Relaxed structures: CsAgAu2Se2

In CsAgAu2Se2, one Cs atom in 6 was replaced by K or Ba. All runs used one cell of 36 atoms, in which the atoms and the lattice relaxed.

CsAgAu2Se2 (C2/m), relaxed in r2SCAN+rVV10 (doubtful: it relaxed to a cell whose proportions differ from the given one's by over 8%):
{"group": "C2/m", "cell": {"a": 10.277, "b": 6.414, "c": 5.421, "beta": 93.96}, "sites": [["Ag", "2d", 0, 0.5, 0.5], ["Au", "4f", 0.25, 0.25, 0.5], ["Cs", "2a", 0, 0, 0], ["Se", "4i", 0.1694, 0.5, 0.1846]]}

K substituting for Cs in CsAgAu2Se2 (C2/m), 1 in 6, relaxed in r2SCAN:
{"group": "C2/m", "cell": {"a": 10.132, "b": 19.382, "c": 11.657, "beta": 94.79}, "sites": [["Ag", "4i", 0.0079, 0.5, 0.2449], ["Ag", "8j", 0.0008, 0.1669, 0.7546], ["Au", "8j", 0.2462, 0.0843, 0.7539], ["Au", "8j", 0.2482, 0.4183, 0.7561], ["Au", "8j", 0.2492, 0.2473, 0.2457], ["Cs", "2c", 0, 0, 0.5], ["Cs", "4g", 0, 0.3338, 0], ["Cs", "4h", 0, 0.3338, 0.5], ["K", "2a", 0, 0, 0], ["Se", "4i", 0.1631, 0.5, 0.6077], ["Se", "4i", 0.1817, 0.5, 0.0977], ["Se", "8j", 0.1674, 0.1642, 0.097], ["Se", "8j", 0.1705, 0.1691, 0.6069]]}

K substituting for Cs in CsAgAu2Se2 (C2/m), 1 in 6, relaxed in PBEsol:
{"group": "C2/m", "cell": {"a": 10.033, "b": 18.606, "c": 11.616, "beta": 93.73}, "sites": [["Ag", "4i", 0.0057, 0.5, 0.2446], ["Ag", "8j", 0.0008, 0.1668, 0.7552], ["Au", "8j", 0.2474, 0.0843, 0.7545], ["Au", "8j", 0.2486, 0.418, 0.756], ["Au", "8j", 0.2497, 0.2473, 0.2452], ["Cs", "2c", 0, 0, 0.5], ["Cs", "4g", 0, 0.3336, 0], ["Cs", "4h", 0, 0.3337, 0.5], ["K", "2a", 0, 0, 0], ["Se", "4i", 0.1626, 0.5, 0.6045], ["Se", "4i", 0.177, 0.5, 0.0943], ["Se", "8j", 0.1655, 0.1643, 0.0933], ["Se", "8j", 0.1684, 0.1689, 0.6043]]}

K substituting for Cs in CsAgAu2Se2 (C2/m), 1 in 6, relaxed in r2SCAN+rVV10 (doubtful: it relaxed to a cell whose proportions differ from the given one's by over 8%):
{"group": "C2/m", "cell": {"a": 10.202, "b": 19.104, "c": 10.866, "beta": 93.83}, "sites": [["Ag", "4i", 0.0074, 0.5, 0.246], ["Ag", "8j", 0.001, 0.1668, 0.7533], ["Au", "8j", 0.2468, 0.0843, 0.753], ["Au", "8j", 0.2486, 0.2475, 0.2473], ["Au", "8j", 0.2492, 0.4183, 0.7552], ["Cs", "2c", 0, 0, 0.5], ["Cs", "4g", 0, 0.3339, 0], ["Cs", "4h", 0, 0.3337, 0.5], ["K", "2a", 0, 0, 0], ["Se", "4i", 0.164, 0.5, 0.5959], ["Se", "4i", 0.1809, 0.5, 0.0873], ["Se", "8j", 0.1671, 0.1645, 0.0872], ["Se", "8j", 0.1704, 0.1687, 0.5946]]}

K substituting for Cs in CsAgAu2Se2 (C2/m), 1 in 6, relaxed in HSE06:
{"group": "C2/m", "cell": {"a": 10.262, "b": 19.619, "c": 12.287, "beta": 94.34}, "sites": [["Ag", "4i", 0.0075, 0.5, 0.2446], ["Ag", "8j", 0.0003, 0.1668, 0.7543], ["Au", "8j", 0.2459, 0.0842, 0.7539], ["Au", "8j", 0.2479, 0.4179, 0.7558], ["Au", "8j", 0.2494, 0.2478, 0.2455], ["Cs", "2c", 0, 0, 0.5], ["Cs", "4g", 0, 0.3336, 0], ["Cs", "4h", 0, 0.3335, 0.5], ["K", "2a", 0, 0, 0], ["Se", "4i", 0.1648, 0.5, 0.618], ["Se", "4i", 0.1825, 0.5, 0.1079], ["Se", "8j", 0.1697, 0.1647, 0.1073], ["Se", "8j", 0.172, 0.1688, 0.6169]]}

Ba substituting for Cs in CsAgAu2Se2 (C2/m), 1 in 6, relaxed in r2SCAN:
{"group": "C2/m", "cell": {"a": 10.034, "b": 18.862, "c": 11.898, "beta": 94.58}, "sites": [["Ag", "4i", 0.0128, 0.5, 0.2442], ["Ag", "8j", 0.0018, 0.167, 0.761], ["Au", "8j", 0.2442, 0.0839, 0.7586], ["Au", "8j", 0.2491, 0.2584, 0.7578], ["Au", "8j", 0.2499, 0.4205, 0.7614], ["Ba", "2a", 0, 0, 0], ["Cs", "2c", 0, 0, 0.5], ["Cs", "4g", 0, 0.3333, 0], ["Cs", "4h", 0, 0.3339, 0.5], ["Se", "4i", 0.1604, 0.5, 0.6099], ["Se", "4i", 0.1852, 0.5, 0.09], ["Se", "8j", 0.1639, 0.1604, 0.0882], ["Se", "8j", 0.172, 0.1714, 0.6146]]}

Ba substituting for Cs in CsAgAu2Se2 (C2/m), 1 in 6, relaxed in PBEsol:
{"group": "C2/m", "cell": {"a": 9.951, "b": 18.312, "c": 11.648, "beta": 93.66}, "sites": [["Ag", "4i", 0.0102, 0.5, 0.241], ["Ag", "8j", 0.0016, 0.1669, 0.7619], ["Au", "8j", 0.2447, 0.0837, 0.7596], ["Au", "8j", 0.2487, 0.2575, 0.7585], ["Au", "8j", 0.2499, 0.0802, 0.2371], ["Ba", "2a", 0, 0, 0], ["Cs", "2c", 0, 0, 0.5], ["Cs", "4g", 0, 0.3336, 0], ["Cs", "4h", 0, 0.334, 0.5], ["Se", "4i", 0.16, 0.5, 0.6079], ["Se", "4i", 0.1819, 0.5, 0.0845], ["Se", "8j", 0.1626, 0.1616, 0.0829], ["Se", "8j", 0.1698, 0.1706, 0.6104]]}

Ba substituting for Cs in CsAgAu2Se2 (C2/m), 1 in 6, relaxed in r2SCAN+rVV10:
{"group": "C2/m", "cell": {"a": 10.058, "b": 18.646, "c": 11.233, "beta": 93.91}, "sites": [["Ag", "4i", 0.0108, 0.5, 0.2463], ["Ag", "8j", 0.0014, 0.1668, 0.7573], ["Au", "8j", 0.2449, 0.0835, 0.756], ["Au", "8j", 0.2493, 0.0802, 0.2413], ["Au", "8j", 0.2499, 0.2433, 0.2459], ["Ba", "2a", 0, 0, 0], ["Cs", "2c", 0, 0, 0.5], ["Cs", "4g", 0, 0.3335, 0], ["Cs", "4h", 0, 0.3339, 0.5], ["Se", "4i", 0.1623, 0.5, 0.599], ["Se", "4i", 0.1826, 0.5, 0.0832], ["Se", "8j", 0.1646, 0.1621, 0.0827], ["Se", "8j", 0.1712, 0.17, 0.6017]]}

Ba substituting for Cs in CsAgAu2Se2 (C2/m), 1 in 6, relaxed in HSE06:
{"group": "C2/m", "cell": {"a": 10.226, "b": 19.124, "c": 12.23, "beta": 94.06}, "sites": [["Ag", "4i", 0.0143, 0.5, 0.2419], ["Ag", "8j", 0.0033, 0.1677, 0.7628], ["Au", "8j", 0.2436, 0.0854, 0.7595], ["Au", "8j", 0.2478, 0.0784, 0.2348], ["Au", "8j", 0.2495, 0.2402, 0.2391], ["Ba", "2a", 0, 0, 0], ["Cs", "2c", 0, 0, 0.5], ["Cs", "4g", 0, 0.3337, 0], ["Cs", "4h", 0, 0.3346, 0.5], ["Se", "4i", 0.1596, 0.5, 0.6207], ["Se", "4i", 0.1887, 0.5, 0.0985], ["Se", "8j", 0.1617, 0.1597, 0.0928], ["Se", "8j", 0.1743, 0.1737, 0.6234]]}
